Relaxed structures from a DFT study of these cases:
- MoCl5 adsorbed on a full inhibitor layer of 1,3-diisopropylimidazol-2-ylidene (bound by IiPr → C9H15N2* + ½ H2; 1.3 per nm²) on bare W(110)
- the reaction MoCl5 → MoCl4* + Cl* at a full inhibitor layer of 1,3-diisopropylimidazol-2-ylidene (bound by IiPr → C9H15N2* + ½ H2; 1.3 per nm²) on bare W(110)
- the reaction MoCl5 → MoCl4* + Cl* at a full inhibitor layer of 1,3-diisopropylimidazol-2-ylidene (bound by IiPr → C9H15N2* + ½ H2; 1.3 per nm²), less one molecule per cell, on bare W(110)

They can include metastable forms and reference structures, such as a clean host or a free molecule. Learned potentials proposed many of the starting structures, and made any amorphous part.

A slab (C18Cl5H30MoN4W84), relaxed in r2SCAN+rVV10 with the first 42 atoms held:
142
Lattice="12.9382 0 0 -5.9863 11.47 0 0 0 25" pbc="T T F"
W 3.862 0.273 6
W 11.586 0.819 6
W 6.373 1.365 6
W 1.159 1.912 6
W 8.883 2.458 6
W 3.669 3.004 6
W -1.545 3.55 6
W 6.179 4.096 6
W 0.965 4.643 6
W 8.69 5.189 6
W 3.476 5.735 6
W -1.738 6.281 6
W 5.986 6.827 6
W 0.772 7.374 6
W 8.497 7.92 6
W 3.283 8.466 6
W -1.931 9.012 6
W 5.793 9.558 6
W 0.579 10.104 6
W -4.635 10.651 6
W 3.09 11.197 6
W 0 0 8.235
W 7.724 0.546 8.235
W 2.51 1.092 8.235
W 10.235 1.639 8.235
W 5.021 2.185 8.235
W -0.193 2.731 8.235
W 7.531 3.277 8.235
W 2.317 3.823 8.235
W 10.042 4.37 8.235
W 4.828 4.916 8.235
W -0.386 5.462 8.235
W 7.338 6.008 8.235
W 2.124 6.554 8.235
W -3.09 7.101 8.235
W 4.635 7.647 8.235
W -0.579 8.193 8.235
W 7.145 8.739 8.235
W 1.931 9.285 8.235
W -3.283 9.832 8.235
W 4.441 10.378 8.235
W -0.772 10.924 8.235
W -1.756 6.312 10.448
W 3.09 11.179 10.445
W 3.864 0.268 10.484
W 11.588 0.826 10.467
W 6.377 1.351 10.474
W 1.165 1.913 10.482
W 8.877 2.438 10.454
W 3.685 2.995 10.459
W -1.54 3.583 10.461
W 6.181 4.086 10.475
W 0.97 4.64 10.475
W 8.692 5.201 10.472
W 3.455 5.707 10.45
W 5.966 6.814 10.48
W 0.751 7.36 10.474
W 8.499 7.92 10.492
W 3.278 8.448 10.478
W -1.931 9.024 10.509
W 5.786 9.568 10.452
W 0.587 10.091 10.494
W -4.635 10.65 10.468
W 10.211 1.658 12.546
W 7.629 3.298 12.642
W 10.03 4.396 12.583
W 4.628 7.602 12.604
W 7.1 8.736 12.625
W 1.968 9.236 12.601
W 4.455 10.347 12.633
W 12.862 0.048 12.668
W 7.729 0.49 12.698
W 2.41 1.066 12.662
W 5.058 2.142 12.65
W -0.274 2.815 12.709
W 2.372 3.795 12.688
W 4.876 4.866 12.716
W -0.447 5.504 12.665
W 2.164 6.48 12.699
W -3.136 7.104 12.728
W -0.538 8.2 12.674
W -3.296 9.909 12.716
W 7.339 5.976 12.767
W -0.762 10.912 12.799
C 6.959 2.161 14.277
C -4.173 8.836 14.308
H 4.794 10.472 14.626
C 5.851 10.908 14.591
N 5.572 2.243 14.708
C 6.892 7.543 14.694
N 7.361 8.905 14.7
C 6.293 0.02 14.84
C 5.122 0.881 14.825
N 7.472 0.881 14.774
Mo 0.977 4.636 14.767
C 8.088 6.66 14.75
N -3.69 7.551 14.836
Cl 2.191 2.331 14.861
C 5.43 4.71 14.899
Cl -0.497 6.655 14.885
H 11.695 0.385 15.122
Cl -0.84 2.959 15.133
H 6.476 4.918 15.145
Cl 2.547 6.595 15.108
H 9.494 1.002 15.155
H 5.991 7.338 15.262
H 4.237 0.691 15.417
H 4.836 5.469 15.419
H 8.132 5.841 15.458
H -1.603 8.997 15.492
C 6.687 9.998 15.497
H 2.705 10.098 15.523
H 0.372 10.617 15.472
H 4.017 3.277 15.558
C 5.092 3.385 15.564
H -4.475 11.206 15.601
C 8.607 0.79 15.766
C -3.079 7.578 16.225
H 6.043 9.45 16.197
H -2.489 6.664 16.278
C -5.239 10.82 16.277
C 2.73 10.852 16.317
H 8.479 2.83 16.443
C -2.168 8.783 16.4
H -2.74 9.677 16.647
H 0.241 0.202 16.734
H 3.683 10.755 16.841
C 8.54 1.826 16.864
C 5.544 3.292 17.012
H 1.936 10.641 17.037
H 6.582 3.593 17.139
H -4.758 10.246 17.065
Cl 1.152 4.544 17.196
H 8.039 8.279 17.228
H -1.466 8.579 17.211
C 8.813 7.522 17.339
H 5.406 2.286 17.418
H 8.329 6.549 17.415
H 7.693 1.656 17.529
H 9.457 1.763 17.454
H 4.916 3.967 17.596
H -3.616 7.707 18.286

A slab (C18Cl5H30MoN4W84), relaxed in r2SCAN+rVV10 with the first 42 atoms held:
142
Lattice="12.9382 0 0 -5.9863 11.47 0 0 0 25" pbc="T T F"
W 3.862 0.273 6
W 11.586 0.819 6
W 6.373 1.365 6
W 1.159 1.912 6
W 8.883 2.458 6
W 3.669 3.004 6
W -1.545 3.55 6
W 6.179 4.096 6
W 0.965 4.643 6
W 8.69 5.189 6
W 3.476 5.735 6
W -1.738 6.281 6
W 5.986 6.827 6
W 0.772 7.374 6
W 8.497 7.92 6
W 3.283 8.466 6
W -1.931 9.012 6
W 5.793 9.558 6
W 0.579 10.104 6
W -4.635 10.651 6
W 3.09 11.197 6
W 0 0 8.235
W 7.724 0.546 8.235
W 2.51 1.092 8.235
W 10.235 1.639 8.235
W 5.021 2.185 8.235
W -0.193 2.731 8.235
W 7.531 3.277 8.235
W 2.317 3.823 8.235
W 10.042 4.37 8.235
W 4.828 4.916 8.235
W -0.386 5.462 8.235
W 7.338 6.008 8.235
W 2.124 6.554 8.235
W -3.09 7.101 8.235
W 4.635 7.647 8.235
W -0.579 8.193 8.235
W 7.145 8.739 8.235
W 1.931 9.285 8.235
W -3.283 9.832 8.235
W 4.441 10.378 8.235
W -0.772 10.924 8.235
W -1.557 3.574 10.45
W 3.862 0.27 10.47
W 11.584 0.807 10.476
W 6.376 1.351 10.473
W 1.174 1.903 10.463
W 8.879 2.438 10.474
W 3.683 3.017 10.471
W 6.178 4.085 10.485
W 0.973 4.641 10.471
W 8.682 5.194 10.46
W 3.458 5.728 10.466
W -1.76 6.295 10.454
W 5.964 6.819 10.465
W 0.755 7.367 10.478
W 8.507 7.915 10.486
W 3.282 8.46 10.471
W -1.93 9.017 10.508
W 5.797 9.582 10.458
W 0.583 10.099 10.485
W -4.639 10.639 10.479
W 3.096 11.193 10.454
W 2.468 1.084 12.61
W 10.221 1.65 12.615
W -0.163 2.736 12.584
W 7.577 3.263 12.648
W 10.036 4.358 12.645
W -0.463 5.48 12.63
W 4.624 7.593 12.601
W 7.106 8.724 12.615
W 1.966 9.229 12.598
W 4.465 10.367 12.649
W 7.739 0.506 12.705
W 5.014 2.137 12.669
W 2.315 3.846 12.677
W 7.346 5.96 12.717
W 2.186 6.564 12.673
W -3.116 7.087 12.718
W -0.545 8.194 12.684
W -3.296 9.876 12.721
W 12.869 0.016 12.759
W 4.903 4.886 12.763
W -0.771 10.877 12.776
C 6.862 2.118 14.309
C -4.195 8.767 14.29
Cl 0.964 1.603 14.723
N 5.461 2.179 14.726
Mo 0.269 4.169 14.704
C 8.1 6.564 14.724
C 6.898 7.418 14.654
N 7.327 8.787 14.689
H 4.737 10.387 14.651
C 5.809 10.789 14.655
C 4.998 0.828 14.806
N 7.347 0.803 14.784
Cl 10.72 3.137 14.794
Cl 2.422 5.224 14.84
N -3.689 7.484 14.828
C 0.168 11.425 14.822
Cl -0.35 6.648 14.885
C 5.32 4.603 14.977
H 11.658 0.241 15.229
H 6.385 4.666 15.227
H 5.988 7.189 15.196
H 3.779 3.135 15.347
H 4.093 0.643 15.368
H 9.308 0.991 15.383
H 8.143 5.736 15.423
C 4.847 3.271 15.542
C 6.581 9.787 15.53
H 2.586 10.029 15.499
H 0.215 10.551 15.454
H 4.831 5.391 15.558
C 8.381 0.694 15.876
H -2.534 5.564 16.042
H -4.558 10.867 16.045
H -1.293 8.531 16.119
H 5.866 9.162 16.079
H -2.638 9.672 16.086
C -3.26 7.605 16.276
C 2.534 10.726 16.342
C -2.281 8.74 16.522
C -5.424 10.433 16.54
H 8.053 2.668 16.676
C -2.809 6.253 16.838
H 8.741 7.883 16.776
H 3.461 10.632 16.91
C 8.114 1.638 17.028
C 5.069 3.118 17.04
H 1.714 10.43 17.001
Cl 0.091 3.929 17.118
H 6.992 11.227 17.075
H 6.076 3.411 17.333
H 7.863 9.7 17.268
H 4.878 2.096 17.381
H 9.344 5.784 17.433
H -1.928 6.36 17.469
H 7.193 1.378 17.551
H 4.36 3.772 17.552
H -2.187 8.871 17.602
H 8.941 1.573 17.739

A slab (C18Cl5H30MoN4W84), relaxed in r2SCAN+rVV10 with the first 42 atoms held:
142
Lattice="12.9382 0 0 -5.9863 11.47 0 0 0 25" pbc="T T F"
W 3.862 0.273 6
W 11.586 0.819 6
W 6.373 1.365 6
W 1.159 1.912 6
W 8.883 2.458 6
W 3.669 3.004 6
W -1.545 3.55 6
W 6.179 4.096 6
W 0.965 4.643 6
W 8.69 5.189 6
W 3.476 5.735 6
W -1.738 6.281 6
W 5.986 6.827 6
W 0.772 7.374 6
W 8.497 7.92 6
W 3.283 8.466 6
W -1.931 9.012 6
W 5.793 9.558 6
W 0.579 10.104 6
W -4.635 10.651 6
W 3.09 11.197 6
W 0 0 8.235
W 7.724 0.546 8.235
W 2.51 1.092 8.235
W 10.235 1.639 8.235
W 5.021 2.185 8.235
W -0.193 2.731 8.235
W 7.531 3.277 8.235
W 2.317 3.823 8.235
W 10.042 4.37 8.235
W 4.828 4.916 8.235
W -0.386 5.462 8.235
W 7.338 6.008 8.235
W 2.124 6.554 8.235
W -3.09 7.101 8.235
W 4.635 7.647 8.235
W -0.579 8.193 8.235
W 7.145 8.739 8.235
W 1.931 9.285 8.235
W -3.283 9.832 8.235
W 4.441 10.378 8.235
W -0.772 10.924 8.235
W 3.691 2.991 10.445
W 5.978 6.831 10.442
W 3.083 11.185 10.446
W 3.856 0.267 10.465
W 11.591 0.837 10.484
W 6.386 1.342 10.471
W 1.166 1.926 10.507
W 8.874 2.444 10.476
W -1.551 3.577 10.482
W 6.196 4.084 10.464
W 0.956 4.62 10.488
W 8.689 5.196 10.467
W 3.472 5.712 10.467
W -1.765 6.294 10.451
W 0.758 7.363 10.476
W 8.502 7.92 10.482
W 3.284 8.47 10.471
W -1.938 9.014 10.497
W 5.788 9.575 10.451
W 0.579 10.099 10.486
W -4.64 10.642 10.461
W 2.435 1.034 12.617
W 10.178 1.609 12.589
W 5.016 2.109 12.626
W 10.051 4.381 12.637
W 4.862 4.934 12.601
W 2.127 6.463 12.637
W 4.6 7.669 12.613
W 7.086 8.706 12.626
W 2.004 9.28 12.615
W 4.482 10.41 12.65
W 12.864 0.013 12.672
W 7.725 0.512 12.73
W 7.52 3.3 12.68
W -0.439 5.515 12.664
W 7.324 5.969 12.714
W -3.132 7.072 12.727
W -0.561 8.203 12.65
W -3.309 9.881 12.707
W -0.187 2.864 12.827
W 2.468 3.806 12.755
W -0.786 10.876 12.766
C 6.699 2.203 14.325
C -4.168 8.768 14.307
H 4.769 5.131 14.544
Cl 10.801 2.89 14.648
C 3.91 4.351 14.629
Mo 0.954 4.636 14.624
Cl 3.018 7.752 14.627
C 5.899 10.884 14.628
N 5.276 2.221 14.72
C 8.084 6.574 14.73
C 6.903 7.457 14.688
N 7.362 8.822 14.699
H 4.804 10.577 14.689
C 4.87 0.84 14.751
N 7.211 0.889 14.796
Cl 1.416 2.153 14.77
N -3.681 7.465 14.811
C 0.063 11.468 14.818
Cl -0.145 6.866 14.854
H 11.839 0.374 15.157
H 6 7.252 15.249
H 3.954 0.61 15.278
H 3.298 4.971 15.306
H 8.123 5.729 15.405
H -1.642 8.995 15.437
H 2.687 10.281 15.408
C 4.492 3.245 15.509
C 6.674 9.891 15.511
H 0.123 10.625 15.493
H 9.055 1.337 15.584
H -4.475 11.05 15.789
H 3.664 2.669 15.928
C 8.162 0.838 15.96
H -2.321 6.573 16.099
H 5.978 9.323 16.14
C -2.98 7.441 16.152
H 6.186 4.335 16.28
C 2.518 10.873 16.308
C -2.145 8.695 16.357
C -5.268 10.614 16.4
C 5.279 3.855 16.657
H -2.764 9.531 16.683
H 1.733 10.398 16.901
H 3.433 10.859 16.905
H -5.775 11.417 16.936
H 7.552 2.646 16.971
Cl 1.057 4.617 17.037
H 4.652 4.611 17.133
H -1.395 8.494 17.124
H -4.818 9.946 17.131
C 7.645 1.583 17.173
C 8.991 7.241 17.32
H 8.136 7.916 17.267
H 5.546 3.119 17.41
H 8.616 6.22 17.386
H 6.677 1.188 17.494
H 8.346 1.453 17.999
H -3.412 7.453 18.247

A slab (C9Cl5H15MoN2W84, net moment 0.4 μB), relaxed in r2SCAN+rVV10 with the first 42 atoms held:
116
Lattice="12.9382 0 0 -5.9863 11.47 0 0 0 25" pbc="T T F"
W 3.862 0.273 6
W 11.586 0.819 6
W 6.373 1.365 6
W 1.159 1.912 6
W 8.883 2.458 6
W 3.669 3.004 6
W -1.545 3.55 6
W 6.179 4.096 6
W 0.965 4.643 6
W 8.69 5.189 6
W 3.476 5.735 6
W -1.738 6.281 6
W 5.986 6.827 6
W 0.772 7.374 6
W 8.497 7.92 6
W 3.283 8.466 6
W -1.931 9.012 6
W 5.793 9.558 6
W 0.579 10.104 6
W -4.635 10.651 6
W 3.09 11.197 6
W 0 0 8.235
W 7.724 0.546 8.235
W 2.51 1.092 8.235
W 10.235 1.639 8.235
W 5.021 2.185 8.235
W -0.193 2.731 8.235
W 7.531 3.277 8.235
W 2.317 3.823 8.235
W 10.042 4.37 8.235
W 4.828 4.916 8.235
W -0.386 5.462 8.235
W 7.338 6.008 8.235
W 2.124 6.554 8.235
W -3.09 7.101 8.235
W 4.635 7.647 8.235
W -0.579 8.193 8.235
W 7.145 8.739 8.235
W 1.931 9.285 8.235
W -3.283 9.832 8.235
W 4.441 10.378 8.235
W -0.772 10.924 8.235
W 3.87 0.277 10.469
W 11.586 0.814 10.485
W 6.369 1.361 10.467
W 1.155 1.902 10.48
W 8.886 2.447 10.466
W 3.679 3.003 10.488
W -1.546 3.557 10.465
W 6.209 4.094 10.46
W 0.952 4.644 10.479
W 8.707 5.197 10.466
W 3.476 5.737 10.466
W -1.739 6.275 10.457
W 5.97 6.819 10.489
W 0.75 7.386 10.45
W 8.498 7.908 10.472
W 3.277 8.458 10.493
W -1.946 9.002 10.485
W 5.778 9.548 10.487
W 0.583 10.112 10.457
W -4.638 10.64 10.483
W 3.081 11.193 10.466
W 7.725 0.536 12.624
W 10.232 1.64 12.612
W 7.586 3.27 12.588
W 2.314 3.877 12.634
W 10.077 4.354 12.603
W -0.404 5.449 12.649
W 2.052 6.596 12.64
W -0.59 8.254 12.572
W 7.125 8.656 12.628
W 1.931 9.318 12.614
W -0.781 10.967 12.628
W 2.47 1.067 12.672
W 5.026 2.162 12.679
W -0.231 2.699 12.67
W 4.895 4.893 12.661
W 7.391 5.968 12.739
W -3.071 7.087 12.723
W -3.277 9.918 12.698
W 4.452 10.35 12.682
W 6.881 11.45 12.709
W 4.523 7.581 12.783
C -4.053 8.751 14.271
Cl 1.485 2.491 14.555
Mo 3.327 5.326 14.732
N 7.487 8.713 14.691
C 5.991 10.758 14.663
Cl 5.136 3.531 14.846
C 8.376 6.544 14.768
C 7.15 7.313 14.761
N -3.452 7.498 14.777
H 4.897 10.461 14.756
Cl 0.923 6.129 14.862
H 11.962 0.257 15.179
H -0.802 8.264 15.235
H 6.282 7.045 15.343
Cl 4.021 7.642 15.267
H 8.488 5.675 15.398
C 6.798 9.769 15.528
H -1.741 5.675 15.574
H -1.922 9.563 15.683
H -4.43 11.068 15.777
C -1.558 8.576 15.968
C -2.674 7.561 16.065
H 6.127 9.189 16.166
C -2.173 6.176 16.444
C -5.122 10.492 16.394
H -3.401 7.902 16.816
H 9.978 5.543 16.852
H -1.052 8.646 16.932
Cl 3.019 4.702 17.001
H -4.546 9.789 16.998
H -5.643 11.172 17.068
H -1.393 6.264 17.201

A slab (C9Cl5H15MoN2W84, net moment 0.4 μB), relaxed in r2SCAN+rVV10 with the first 42 atoms held:
116
Lattice="12.9382 0 0 -5.9863 11.47 0 0 0 25" pbc="T T F"
W 3.862 0.273 6
W 11.586 0.819 6
W 6.373 1.365 6
W 1.159 1.912 6
W 8.883 2.458 6
W 3.669 3.004 6
W -1.545 3.55 6
W 6.179 4.096 6
W 0.965 4.643 6
W 8.69 5.189 6
W 3.476 5.735 6
W -1.738 6.281 6
W 5.986 6.827 6
W 0.772 7.374 6
W 8.497 7.92 6
W 3.283 8.466 6
W -1.931 9.012 6
W 5.793 9.558 6
W 0.579 10.104 6
W -4.635 10.651 6
W 3.09 11.197 6
W 0 0 8.235
W 7.724 0.546 8.235
W 2.51 1.092 8.235
W 10.235 1.639 8.235
W 5.021 2.185 8.235
W -0.193 2.731 8.235
W 7.531 3.277 8.235
W 2.317 3.823 8.235
W 10.042 4.37 8.235
W 4.828 4.916 8.235
W -0.386 5.462 8.235
W 7.338 6.008 8.235
W 2.124 6.554 8.235
W -3.09 7.101 8.235
W 4.635 7.647 8.235
W -0.579 8.193 8.235
W 7.145 8.739 8.235
W 1.931 9.285 8.235
W -3.283 9.832 8.235
W 4.441 10.378 8.235
W -0.772 10.924 8.235
W 3.87 0.277 10.469
W 11.586 0.813 10.485
W 6.369 1.361 10.466
W 1.155 1.901 10.48
W 8.886 2.447 10.466
W 3.679 3.003 10.488
W -1.545 3.557 10.465
W 6.209 4.094 10.46
W 0.952 4.644 10.478
W 8.707 5.197 10.466
W 3.476 5.737 10.465
W -1.739 6.275 10.457
W 5.97 6.819 10.489
W 0.751 7.386 10.45
W 8.498 7.908 10.472
W 3.277 8.458 10.493
W -1.946 9.002 10.485
W 5.777 9.548 10.486
W 0.583 10.112 10.457
W -4.638 10.64 10.483
W 3.081 11.193 10.465
W 7.724 0.536 12.624
W 10.232 1.64 12.613
W 7.586 3.271 12.589
W 2.315 3.875 12.632
W 10.077 4.354 12.603
W -0.403 5.449 12.649
W 2.053 6.595 12.64
W -0.59 8.253 12.572
W 7.125 8.656 12.628
W 1.93 9.317 12.614
W -0.781 10.968 12.628
W 2.47 1.067 12.672
W 5.026 2.162 12.68
W -0.231 2.699 12.67
W 4.891 4.894 12.663
W 7.391 5.968 12.737
W -3.071 7.086 12.722
W -3.276 9.918 12.697
W 4.452 10.35 12.682
W 6.881 11.45 12.71
W 4.524 7.582 12.782
C -4.051 8.751 14.271
Cl 1.482 2.492 14.556
Mo 3.322 5.321 14.735
N 7.489 8.712 14.691
C 5.992 10.756 14.662
Cl 5.144 3.542 14.844
C 8.38 6.544 14.767
C 7.153 7.311 14.759
N -3.449 7.499 14.777
H 4.898 10.459 14.756
Cl 0.922 6.125 14.864
H 11.963 0.255 15.178
H -0.799 8.263 15.23
H 6.285 7.04 15.341
Cl 4.028 7.634 15.268
H 8.494 5.673 15.395
C 6.799 9.767 15.528
H -1.741 5.674 15.573
H -1.918 9.563 15.679
H -4.431 11.067 15.779
C -1.554 8.576 15.964
C -2.671 7.562 16.064
H 6.126 9.186 16.165
C -2.17 6.177 16.443
C -5.123 10.489 16.394
H -3.396 7.904 16.815
H 9.981 5.545 16.854
H -1.046 8.646 16.928
Cl 3.012 4.688 17
H -4.547 9.787 16.999
H -5.644 11.17 17.068
H -1.388 6.264 17.198

A slab (C9Cl5H15MoN2W84, net moment 0.3 μB), relaxed in r2SCAN+rVV10 with the first 42 atoms held:
116
Lattice="12.9382 0 0 -5.9863 11.47 0 0 0 25" pbc="T T F"
W 3.862 0.273 6
W 11.586 0.819 6
W 6.373 1.365 6
W 1.159 1.912 6
W 8.883 2.458 6
W 3.669 3.004 6
W -1.545 3.55 6
W 6.179 4.096 6
W 0.965 4.643 6
W 8.69 5.189 6
W 3.476 5.735 6
W -1.738 6.281 6
W 5.986 6.827 6
W 0.772 7.374 6
W 8.497 7.92 6
W 3.283 8.466 6
W -1.931 9.012 6
W 5.793 9.558 6
W 0.579 10.104 6
W -4.635 10.651 6
W 3.09 11.197 6
W 0 0 8.235
W 7.724 0.546 8.235
W 2.51 1.092 8.235
W 10.235 1.639 8.235
W 5.021 2.185 8.235
W -0.193 2.731 8.235
W 7.531 3.277 8.235
W 2.317 3.823 8.235
W 10.042 4.37 8.235
W 4.828 4.916 8.235
W -0.386 5.462 8.235
W 7.338 6.008 8.235
W 2.124 6.554 8.235
W -3.09 7.101 8.235
W 4.635 7.647 8.235
W -0.579 8.193 8.235
W 7.145 8.739 8.235
W 1.931 9.285 8.235
W -3.283 9.832 8.235
W 4.441 10.378 8.235
W -0.772 10.924 8.235
W 3.87 0.276 10.468
W 11.586 0.813 10.485
W 6.368 1.361 10.467
W 1.155 1.902 10.48
W 8.886 2.447 10.466
W 3.679 3.003 10.49
W -1.546 3.557 10.465
W 6.209 4.094 10.459
W 0.953 4.643 10.48
W 8.707 5.198 10.466
W 3.476 5.736 10.466
W -1.739 6.275 10.458
W 5.97 6.819 10.488
W 0.75 7.386 10.45
W 8.498 7.908 10.472
W 3.277 8.458 10.492
W -1.946 9.001 10.485
W 5.777 9.548 10.487
W 0.583 10.112 10.457
W -4.638 10.64 10.483
W 3.081 11.193 10.465
W 7.724 0.535 12.623
W 10.231 1.64 12.613
W 7.586 3.271 12.588
W 2.31 3.876 12.642
W 10.077 4.355 12.602
W -0.404 5.448 12.65
W 2.054 6.596 12.638
W -0.59 8.253 12.571
W 7.124 8.656 12.627
W 1.931 9.317 12.614
W -0.78 10.967 12.628
W 2.471 1.066 12.672
W 5.025 2.16 12.68
W -0.234 2.698 12.67
W 4.895 4.894 12.658
W 7.393 5.969 12.737
W -3.072 7.088 12.724
W -3.277 9.917 12.698
W 4.451 10.35 12.682
W 6.881 11.45 12.709
W 4.523 7.582 12.781
C -4.053 8.751 14.272
Cl 1.478 2.48 14.555
Mo 3.334 5.317 14.719
N 7.486 8.713 14.691
C 5.99 10.758 14.663
Cl 5.159 3.532 14.838
C 8.375 6.545 14.768
C 7.148 7.313 14.759
N -3.453 7.498 14.779
H 4.896 10.463 14.757
Cl 0.928 6.131 14.859
H 11.963 0.258 15.178
H -0.803 8.264 15.238
H 6.279 7.046 15.34
Cl 4.014 7.642 15.265
H 8.486 5.675 15.398
C 6.796 9.768 15.528
H -1.738 5.677 15.573
H -1.924 9.562 15.685
H -4.434 11.068 15.783
C -1.56 8.576 15.971
C -2.676 7.561 16.067
H 6.123 9.187 16.164
C -2.173 6.175 16.443
C -5.126 10.489 16.396
H 9.978 5.54 16.848
H -3.402 7.899 16.817
H -1.055 8.646 16.936
Cl 3.024 4.677 16.983
H -4.55 9.785 16.999
H -5.648 11.168 17.072
H -1.396 6.262 17.203
